Relaxed point defects in Sb2SnSeGa4 (I-4)

Each is one defect in a periodic cell, named by the atoms that it adds and removes. Nearby atoms may have rearranged, and its site needn't be the most stable one. Unless it was free, the lattice is the bulk crystal's, which may come from another functional.

One interstitial Ga atom (Ga25Sb12Se6Sn6, charge +1), relaxed in r2SCAN:
49
Lattice="3.0525 -9.1575 -5.9952 3.0525 9.1575 -5.9952 9.1575 -3.0525 5.9952" pbc="T T T"
Sb 6.142 -3.033 -8.965
Ga 4.577 -4.623 -7.479
Ga 7.703 -1.445 -7.46
Ga 4.605 1.459 -7.473
Sb 3.057 -9.133 -5.995
Sn 6.099 -6.106 -6
Sb 9.172 -3.061 -5.981
Sn 6.137 -0.006 -5.984
Sb 3.089 3.04 -5.997
Sb 9.141 3.088 -5.956
Sn 6.12 6.101 -5.967
Ga 4.636 -7.641 -4.503
Ga 13.735 -4.569 -4.504
Ga 7.547 -4.547 -4.519
Ga 4.657 -1.57 -4.528
Ga 10.795 -1.565 -4.54
Ga 7.564 1.576 -4.498
Ga 4.641 4.573 -4.482
Se 6.129 -9.134 -2.996
Sb 3.06 -6.086 -2.996
Se 6.066 -3.094 -3.037
Se 12.256 -3.052 -3.01
Sb 9.213 0.028 -3.04
Se 6.12 3.06 -2.974
Sb 9.051 -5.986 -2.876
Sb 3.201 -0.092 -2.873
Ga 7.584 -1.615 -1.571
Ga 10.815 1.685 -1.561
Ga 10.726 -10.571 -1.463
Ga 4.583 -4.52 -1.461
Ga 10.752 -4.46 -1.473
Ga 7.627 4.529 -1.47
Ga 7.565 -7.677 -1.415
Ga 1.528 -1.572 -1.411
Ga 4.648 1.625 -1.437
Sn 9.174 -9.116 0.004
Sb 12.222 -6.092 -0.029
Sn 9.19 -3.014 0.007
Sb 6.133 0.027 0.024
Ga 9.191 0.022 0.035
Sn 9.176 3.062 0.013
Ga 10.658 -7.579 1.474
Ga 7.676 -4.532 1.486
Ga 4.544 -1.508 1.505
Ga 10.825 -1.672 1.58
Ga 7.54 1.697 1.587
Se 9.252 -5.997 2.945
Sb 6.127 -3.02 3.036
Se 9.186 0.017 2.984

Se in place of one Ga atom (Ga23Sb12Se7Sn6, charge +1), relaxed in r2SCAN:
48
Lattice="3.0525 -9.1575 -5.9952 3.0525 9.1575 -5.9952 9.1575 -3.0525 5.9952" pbc="T T T"
Sb 6.006 -2.96 -8.977
Sb 6.079 3.043 -9.008
Ga 7.73 -1.49 -7.532
Ga 4.534 -4.597 -7.442
Ga 4.589 1.57 -7.382
Sb 3.08 -2.969 -5.97
Sb 9.155 -3.048 -5.961
Sn 6.194 -0.054 -6.038
Sn 6.076 6.047 -5.954
Sn 6.032 -6.074 -5.933
Ga 13.63 -4.537 -4.555
Ga 10.89 -1.645 -4.569
Ga 4.591 -7.668 -4.513
Ga 7.572 -4.567 -4.497
Se 7.888 1.428 -4.523
Ga 4.477 4.654 -4.452
Ga 4.68 -1.497 -4.426
Se 6.136 -9.183 -3.057
Sb 9.225 -6.108 -3.05
Se 6.091 -3.098 -2.961
Sb 9.338 -0.2 -2.984
Sb 3.052 0.037 -2.973
Sb 9.108 6.077 -2.968
Se 12.275 -3.046 -2.941
Se 5.78 3.246 -2.914
Ga 7.748 -7.808 -1.607
Ga 10.757 -10.67 -1.508
Ga 10.69 -4.501 -1.47
Ga 1.565 -1.612 -1.483
Ga 7.531 -1.575 -1.491
Ga 10.7 1.634 -1.514
Ga 7.443 4.481 -1.513
Ga 4.538 -4.602 -1.428
Ga 4.507 1.685 -1.441
Sb 6.305 -6.169 -0.139
Sn 9.104 3.082 -0.081
Sn 9.256 -9.186 -0.026
Sn 9.116 -3.032 -0.024
Sb 0.025 -0.046 -0.026
Sb 6.063 0.048 -0.05
Sb 12.14 0.032 0.021
Ga 4.551 -1.544 1.433
Ga 7.731 1.473 1.423
Ga 10.651 -7.564 1.463
Ga 7.66 -4.583 1.52
Ga 10.602 -1.523 1.491
Se 9.181 -6.083 2.968
Se 9.173 -0.001 2.988

Sb in place of one Sn atom (Ga48Sb25Se12Sn11, charge +1), relaxed in r2SCAN:
96
Lattice="-9.1575 -9.1575 -5.9952 9.1575 -9.1575 -5.9952 6.105 -6.105 11.9904" pbc="T T T"
Ga 1.589 -16.818 -10.538
Sb 0.02 -15.263 -9.012
Ga 1.566 -19.835 -7.504
Ga -4.553 -13.683 -7.476
Ga 1.538 -13.663 -7.48
Sb 3.055 -21.363 -5.968
Sb 3.047 -15.264 -6.014
Sn 0.001 -12.203 -5.993
Sn 6.086 -12.219 -5.999
Sb -3.051 -9.157 -5.988
Ga 4.655 -19.851 -4.514
Ga 1.517 -16.758 -4.491
Ga 4.622 -13.76 -4.514
Ga -1.467 -13.747 -4.522
Ga -4.635 -10.673 -4.522
Ga 1.475 -10.659 -4.525
Ga 7.559 -10.664 -4.535
Ga -1.473 -7.652 -4.516
Ga 4.637 -7.648 -4.515
Sb 3.053 -18.335 -2.978
Se 0.006 -15.282 -3.015
Se 6.106 -15.268 -3.005
Sb -3.052 -12.211 -2.991
Sb 3.052 -12.208 -2.996
Sb 9.139 -12.21 -3.011
Se -6.123 -9.162 -2.986
Se 0.004 -9.157 -2.998
Se 6.126 -9.157 -2.98
Sb -3.054 -6.106 -2.992
Sb 3.055 -6.108 -2.991
Ga 4.599 -22.834 -1.48
Ga -1.501 -16.72 -1.464
Ga 4.601 -16.723 -1.475
Ga 1.519 -13.798 -1.478
Ga 7.621 -13.812 -1.487
Ga -1.497 -10.628 -1.48
Ga 4.588 -10.618 -1.475
Ga -4.589 -7.696 -1.477
Ga 1.505 -7.684 -1.476
Ga 7.603 -7.639 -1.508
Ga -1.512 -4.518 -1.475
Sb 0.001 -18.309 0.015
Sb 6.106 -18.32 -0.001
Sn -3.059 -15.254 0.005
Sn 3.062 -15.259 0.005
Sn 9.155 -15.272 0.003
Sb 0.004 -12.218 -0.002
Sb 6.115 -12.211 -0.024
Sn -3.041 -9.159 -0.003
Sn 3.039 -9.161 0.003
Sb 9.16 -9.162 -0.001
Sb 0.002 -6.097 0.004
Sb 6.106 -6.113 0.023
Sn 3.057 -3.057 -0.002
Sb -0.002 -0.009 -0.007
Ga 4.512 -19.821 1.468
Ga 1.589 -16.799 1.483
Ga 7.676 -16.806 1.477
Ga -1.58 -13.718 1.475
Ga 4.537 -13.712 1.477
Ga 10.617 -13.724 1.477
Ga 1.577 -10.709 1.478
Ga 7.639 -10.716 1.504
Ga -1.572 -7.615 1.469
Ga 4.505 -7.622 1.479
Ga 1.593 -4.597 1.474
Se 3.056 -18.317 2.999
Se 9.156 -18.317 2.989
Sb 0.001 -15.261 3.005
Sb 6.106 -15.261 3.008
Sb 12.209 -15.261 3.002
Se -3.05 -12.211 2.998
Se 3.059 -12.212 2.992
Se 9.155 -12.188 2.983
Sb -0.001 -9.16 3.002
Sb 6.105 -9.139 3.017
Se 3.053 -6.107 3.002
Ga 4.56 -16.845 4.521
Ga 10.66 -16.844 4.512
Ga 1.554 -13.678 4.515
Ga 7.642 -13.669 4.521
Ga 4.561 -10.75 4.52
Ga -1.541 -10.742 4.519
Ga 10.653 -10.743 4.536
Ga 1.543 -7.577 4.518
Ga 4.555 -4.63 4.516
Sb 9.165 -15.258 5.993
Sn 0.009 -12.209 5.991
Sn 6.103 -12.209 6.006
Sn 12.21 -12.218 5.996
Sb 3.061 -9.155 5.993
Ga 1.478 -10.667 7.464
Ga 7.572 -10.665 7.479
Ga 4.637 -7.649 7.471
Se 6.102 -9.159 8.995
Ga 7.615 -7.695 10.508

Sb in place of one Se atom (Ga48Sb25Se11Sn12, charge -1), relaxed in r2SCAN:
96
Lattice="-9.1575 -9.1575 -5.9952 9.1575 -9.1575 -5.9952 6.105 -6.105 11.9904" pbc="T T T"
Ga 1.57 -16.8 -10.51
Sb -0.004 -15.258 -8.982
Ga 1.535 -19.814 -7.496
Ga -4.584 -13.686 -7.502
Ga 1.533 -13.675 -7.45
Sn 0.043 -18.326 -6.01
Sb 3.073 -15.283 -6.022
Sb -3.071 -15.242 -6.024
Sn -0.046 -12.206 -6.007
Sn 6.093 -12.22 -5.988
Sb -3.055 -9.162 -5.998
Sb 3.042 -9.167 -5.975
Sb 9.151 -9.158 -5.988
Ga 4.642 -19.871 -4.51
Ga 1.51 -16.79 -4.538
Ga 4.619 -13.764 -4.518
Ga -1.511 -13.743 -4.532
Ga -4.642 -10.665 -4.518
Ga 1.457 -10.699 -4.522
Ga 7.567 -10.674 -4.52
Ga -1.46 -7.658 -4.536
Ga 4.637 -7.657 -4.518
Sb 3.067 -18.338 -3.004
Sb -0.003 -15.271 -2.997
Se 6.098 -15.272 -2.998
Sb -3.073 -12.199 -3
Sb 3.071 -12.196 -2.979
Sb 9.156 -12.237 -3.015
Se -6.113 -9.159 -3.006
Se -0.008 -9.174 -3
Se 6.123 -9.15 -2.993
Sb -3.038 -6.112 -3.014
Sb 3.032 -6.131 -2.997
Ga 4.596 -22.828 -1.47
Ga -1.528 -16.778 -1.461
Ga 4.57 -16.724 -1.47
Ga 1.52 -13.761 -1.465
Ga 7.605 -13.796 -1.482
Ga -1.504 -10.645 -1.472
Ga 4.604 -10.608 -1.485
Ga -4.577 -7.689 -1.497
Ga 1.5 -7.715 -1.476
Ga 7.626 -7.687 -1.455
Ga -1.518 -4.525 -1.475
Sb 6.1 -18.309 0
Sn 9.151 -15.256 0.007
Sn 3.062 -15.22 0.017
Sb 0.019 -12.196 0.029
Sb 6.11 -12.196 -0.008
Sn -3.055 -9.173 -0.005
Sn 3.052 -9.163 0.012
Sb -0.003 -6.119 -0.007
Sn 3.052 -3.054 -0.007
Ga 4.522 -19.825 1.472
Ga 1.583 -16.793 1.455
Ga 7.686 -16.808 1.477
Ga -1.588 -13.731 1.453
Ga 4.553 -13.715 1.486
Ga 10.621 -13.713 1.482
Ga 1.577 -10.687 1.501
Ga 7.697 -10.681 1.464
Ga -1.59 -7.625 1.472
Ga 4.524 -7.599 1.464
Ga 1.583 -4.609 1.457
Se 3.047 -18.314 2.987
Se 9.156 -18.322 3.001
Sb -0.011 -15.269 2.996
Sb 12.183 -15.255 3.032
Sb 6.131 -15.242 3.007
Se -3.042 -12.222 2.996
Se 3.044 -12.224 3.003
Se 9.159 -12.201 2.999
Sb 6.083 -9.172 3.001
Sb -0.004 -9.144 3.018
Se 3.052 -6.102 2.996
Ga 4.569 -16.826 4.492
Ga 10.649 -16.85 4.535
Ga 1.532 -13.687 4.517
Ga 7.663 -13.668 4.534
Ga -1.546 -10.739 4.523
Ga 4.546 -10.742 4.504
Ga 10.658 -10.73 4.523
Ga 1.543 -7.559 4.528
Ga 4.575 -4.649 4.531
Sn -0.005 -12.215 5.998
Sn 6.096 -12.202 5.988
Sn 12.201 -12.206 5.997
Sb 3.052 -9.153 5.999
Sb 9.139 -9.178 6.029
Sn 6.092 -6.153 6.011
Sb 3.056 -3.06 5.999
Ga 1.469 -10.669 7.467
Ga 7.563 -10.684 7.488
Ga 4.6 -7.632 7.505
Se 6.091 -9.159 9.001
Ga 7.605 -7.688 10.517
